Relaxed structures: Fm-3m ErSb(100) on P212121 As2O5(100)

4 cells of ErSb(100) on 1 of As2O5(100), with [01-1] along [010]; the film is strained by +0.0% and −2.1% in the plane and +0.4% along its normal. The learned potential PET-MAD placed the film on the substrate, for up to three pairs of terminations. DFT then relaxed up to 6 Å on each side of the interface, with the rest of the substrate held and the rest of the film rigid, and the same atoms of each slab alone.

The interface (32 As, 16 Er, 80 O and 16 Sb atoms), relaxed in r2SCAN+rVV10:
144
Lattice="8.477 0 0 0 8.6553 0 0 0 44.8" pbc="T T F"
O 7.46 2.212 6.877
O 1.593 1.236 7.772
O 4.351 1.168 7.824
O 1.888 8.498 7.972
As 8.322 1.661 8.111
As 5.561 5.019 8.144
O 4.284 3.909 8.74
O 8.014 0.108 8.837
As 4.475 2.191 9.049
O 4.971 6.494 9.098
O 6.882 4.634 9.22
O 0.086 2.736 9.444
As 1.028 7.979 9.471
O 6.08 2.087 9.71
O 2.28 6.628 9.725
O 8.324 6.819 10.056
O 3.3 2.152 10.331
As 3.882 6.777 10.347
As 7.144 3.337 10.435
O 1.429 0.397 10.715
O 4.11 8.427 10.694
O 8.43 4.377 11.31
O 5.777 3.91 11.48
As 2.971 0.901 11.584
As 8.202 6.02 11.563
O 7.524 2.022 11.662
O 4.021 5.786 11.704
O 6.591 6.431 11.919
O 1.916 2.174 12.389
O 4.447 1.439 12.502
O 0.958 6.446 12.606
As 5.522 5.154 12.719
As 0.282 1.867 12.781
O 2.687 8.304 12.859
O 0.039 0.206 13.061
O 4.277 4.122 13.544
As 4.519 2.456 13.843
O 6.922 4.696 13.753
O 5.162 6.545 13.929
As 1.291 7.803 13.871
O 0.182 2.88 14.113
O 6.151 2.177 14.263
O 2.326 6.505 14.66
O 8.294 7.207 14.81
O 3.315 2.217 14.993
As 7.186 3.476 15.051
As 3.958 6.784 15.079
O 1.555 0.368 15.169
O 4.2 8.449 15.378
O 8.438 4.534 15.862
O 5.794 3.959 16.071
As 2.948 0.852 16.189
O 7.553 2.111 16.247
As 8.197 6.199 16.16
O 4.056 5.776 16.43
O 6.565 6.478 16.58
O 1.912 2.151 16.977
O 4.421 1.448 17.127
O 0.924 6.438 17.311
As 0.28 1.872 17.397
As 5.529 5.18 17.369
O 2.683 8.287 17.487
O 0.039 0.206 17.696
O 4.277 4.122 18.179
O 6.922 4.696 18.388
As 4.519 2.456 18.478
As 1.291 7.803 18.507
O 5.162 6.545 18.564
O 0.182 2.88 18.748
O 6.151 2.177 18.898
O 2.326 6.505 19.295
O 8.294 7.207 19.445
O 3.315 2.217 19.629
As 7.186 3.476 19.686
As 3.958 6.784 19.715
O 1.555 0.368 19.805
O 4.2 8.449 20.013
O 8.428 4.497 20.466
O 5.821 3.945 20.784
As 8.269 6.17 20.771
As 2.928 0.802 20.853
O 7.552 2.149 20.922
O 4.039 5.736 21.021
O 6.599 6.467 21.075
O 1.928 2.142 21.619
O 4.413 1.466 21.876
As 5.542 5.308 21.926
O 0.913 6.304 21.948
As 0.307 1.811 22.002
O 2.653 8.227 22.097
O 8.437 0.272 22.474
O 4.422 4.215 22.912
O 6.998 4.906 23.04
O 5.225 6.709 23.032
As 4.568 2.539 23.142
As 1.349 7.752 23.341
O 0.306 2.916 23.388
O 6.247 2.259 23.565
As 7.316 3.56 23.988
O 2.672 6.412 24.211
O 1.878 0.653 24.367
As 4.275 6.739 24.453
O 3.808 2.374 24.627
O 4.467 8.387 24.936
As 3.11 0.872 25.513
O 5.018 5.719 25.545
O 7.39 3.849 25.595
Er 6.205 4.98 27.079
O 1.671 8.047 27.084
O 7.519 6.906 27.259
O 1.337 5.311 27.49
As 0.7 6.832 27.706
Sb 4.834 2.279 28.627
Sb 0.284 2.101 28.691
Er 2.586 0.223 28.943
Er 6.774 8.443 28.912
Er 2.541 4.208 28.961
Sb 4.448 6.576 28.962
O 0.56 7.451 29.347
Sb 7.844 4.487 29.633
Er 0.475 6.549 31.662
Er 4.65 2.175 31.823
Sb 6.801 0.022 31.949
Er 0.423 2.214 31.91
Er 4.614 6.579 31.946
Sb 2.529 0.072 32.012
Sb 2.566 4.357 32.009
Sb 6.696 4.358 32.111
Sb 0.491 2.19 34.982
Sb 4.73 2.19 34.982
Sb 0.491 6.517 34.982
Sb 4.73 6.517 34.982
Er 2.612 0.025 35.068
Er 6.85 0.025 35.068
Er 2.612 4.353 35.068
Er 6.85 4.353 35.068
Er 0.489 2.192 37.983
Er 4.727 2.192 37.983
Er 0.489 6.519 37.983
Er 4.727 6.519 37.983
Sb 2.609 0.027 38.265
Sb 6.848 0.027 38.265
Sb 2.609 4.355 38.265
Sb 6.848 4.355 38.265

The strained slab of Fm-3m ErSb(100) alone (16 Er and 16 Sb atoms), relaxed in r2SCAN+rVV10:
32
Lattice="8.477 0 0 0 8.6553 0 0 0 23.04" pbc="T T F"
Sb 0.343 2.508 6.798
Sb 4.581 2.508 6.798
Sb 0.343 6.836 6.798
Sb 4.581 6.836 6.798
Er 2.462 0.344 7.059
Er 6.7 0.345 7.059
Er 2.462 4.672 7.059
Er 6.7 4.672 7.059
Er 0.345 2.506 9.94
Er 4.583 2.506 9.94
Er 0.345 6.834 9.94
Er 4.583 6.834 9.94
Sb 2.464 0.342 10.046
Sb 6.702 0.342 10.046
Sb 2.464 4.67 10.046
Sb 6.702 4.67 10.046
Sb 0.346 2.503 13.025
Sb 4.585 2.503 13.025
Sb 0.346 6.83 13.025
Sb 4.585 6.83 13.025
Er 2.467 0.338 13.111
Er 6.706 0.338 13.111
Er 2.467 4.666 13.111
Er 6.706 4.666 13.111
Er 0.344 2.505 16.026
Er 4.583 2.505 16.026
Er 0.344 6.832 16.026
Er 4.583 6.832 16.026
Sb 2.465 0.34 16.308
Sb 6.703 0.34 16.308
Sb 2.465 4.668 16.308
Sb 6.703 4.668 16.308

The interface (32 As, 16 Er, 80 O and 16 Sb atoms), relaxed in r2SCAN+rVV10:
144
Lattice="8.477 0 0 0 8.6553 0 0 0 44.8" pbc="T T F"
O 7.435 2.002 6.609
As 2.834 0.745 6.804
O 1.712 1.996 7.408
O 4.303 1.399 7.642
As 0.009 1.765 7.793
O 2.445 8.08 7.948
O 0.004 0.091 8.302
O 4.939 3.959 8.792
O 6.372 4.115 8.767
O 5.036 6.598 8.891
As 4.605 2.241 9.087
O 0.029 2.788 9.177
As 1.27 7.916 9.265
O 6.098 1.767 9.698
O 2.282 6.561 9.882
O 8.32 7.013 9.865
O 3.285 2.226 10.132
As 4.028 6.773 10.122
As 7.109 3.267 10.252
O 1.482 0.466 10.454
O 4.093 8.481 10.523
O 8.382 4.468 10.887
O 5.803 3.841 11.341
As 8.205 6.095 11.31
As 2.973 0.867 11.423
O 7.619 2.04 11.468
O 4.104 5.807 11.549
O 6.595 6.437 11.723
O 1.949 2.167 12.221
O 4.442 1.444 12.326
O 0.915 6.415 12.447
As 5.521 5.169 12.533
As 0.323 1.861 12.63
O 2.675 8.29 12.689
O 0.039 0.206 12.889
O 4.277 4.122 13.373
O 6.922 4.696 13.582
As 4.519 2.456 13.672
As 1.291 7.803 13.7
O 5.162 6.545 13.758
O 0.182 2.88 13.942
O 6.151 2.177 14.092
O 2.326 6.505 14.488
O 8.294 7.207 14.638
O 3.315 2.217 14.822
As 7.186 3.476 14.88
As 3.958 6.784 14.908
O 1.555 0.368 14.998
O 4.2 8.449 15.207
O 8.438 4.534 15.691
O 5.794 3.959 15.899
As 2.948 0.852 16.018
As 8.197 6.199 15.989
O 7.553 2.111 16.075
O 4.056 5.776 16.259
O 6.565 6.478 16.409
O 1.912 2.151 16.806
O 4.421 1.448 16.956
O 0.924 6.438 17.14
As 0.28 1.872 17.226
As 5.529 5.18 17.197
O 2.683 8.287 17.316
O 0.039 0.206 17.525
O 4.277 4.122 18.008
O 6.922 4.696 18.217
As 4.519 2.456 18.307
As 1.291 7.803 18.335
O 5.162 6.545 18.393
O 0.182 2.88 18.577
O 6.151 2.177 18.727
O 2.326 6.505 19.124
O 8.294 7.207 19.274
O 3.315 2.217 19.457
As 7.186 3.476 19.515
As 3.958 6.784 19.544
O 1.555 0.368 19.633
O 4.2 8.449 19.842
O 8.398 4.577 20.339
O 5.789 3.952 20.521
As 8.131 6.236 20.648
As 2.963 0.826 20.658
O 7.584 2.145 20.718
O 4.001 5.749 20.876
O 6.49 6.489 21.06
O 1.903 2.074 21.485
O 4.393 1.412 21.59
As 0.28 1.715 21.82
As 5.434 5.153 21.799
O 2.683 8.137 21.826
O 0.762 6.366 21.925
O 8.461 0.079 22.002
O 4.313 4.015 22.613
O 6.892 4.764 22.842
As 1.36 7.79 22.937
As 4.526 2.326 23.017
O 6.283 2.167 23.067
O 5.03 6.452 23.117
O 0.248 2.665 23.284
O 2.281 6.286 23.746
As 7.27 3.436 23.832
O 7.736 7.16 24.027
O 1.461 0.121 24.221
As 3.85 6.345 24.328
O 3.751 1.947 24.37
O 8.391 4.47 24.884
O 3.987 4.803 25.163
As 7.908 6.093 25.224
O 6.312 3.163 25.294
O 4.137 7.475 25.535
O 6.257 5.832 25.999
As 5.3 4.256 26.213
O 0.398 6.57 26.496
Er 4.959 7.378 27.455
Er 0.726 7.241 28.414
Sb 2.87 0.81 28.542
Sb 7.081 0.807 28.501
Er 0.762 2.963 28.66
Sb 2.962 5.186 28.672
Er 4.972 2.934 28.818
Sb 7.048 5.127 28.899
Er 2.877 0.692 31.63
Er 7.094 0.689 31.61
Sb 0.756 2.872 31.738
Er 2.869 5.068 31.702
Sb 0.747 7.213 31.725
Sb 4.993 7.195 31.709
Sb 4.981 2.877 31.826
Er 7.116 5.044 31.81
Sb 2.859 0.711 34.755
Sb 7.098 0.711 34.755
Er 0.741 2.874 34.841
Er 4.98 2.874 34.841
Sb 2.859 5.039 34.755
Sb 7.098 5.039 34.755
Er 0.741 7.202 34.841
Er 4.98 7.202 34.841
Er 2.857 0.713 37.756
Er 7.096 0.713 37.756
Er 2.857 5.041 37.756
Er 7.096 5.041 37.756
Sb 0.739 2.876 38.038
Sb 4.977 2.876 38.038
Sb 0.739 7.204 38.038
Sb 4.977 7.204 38.038
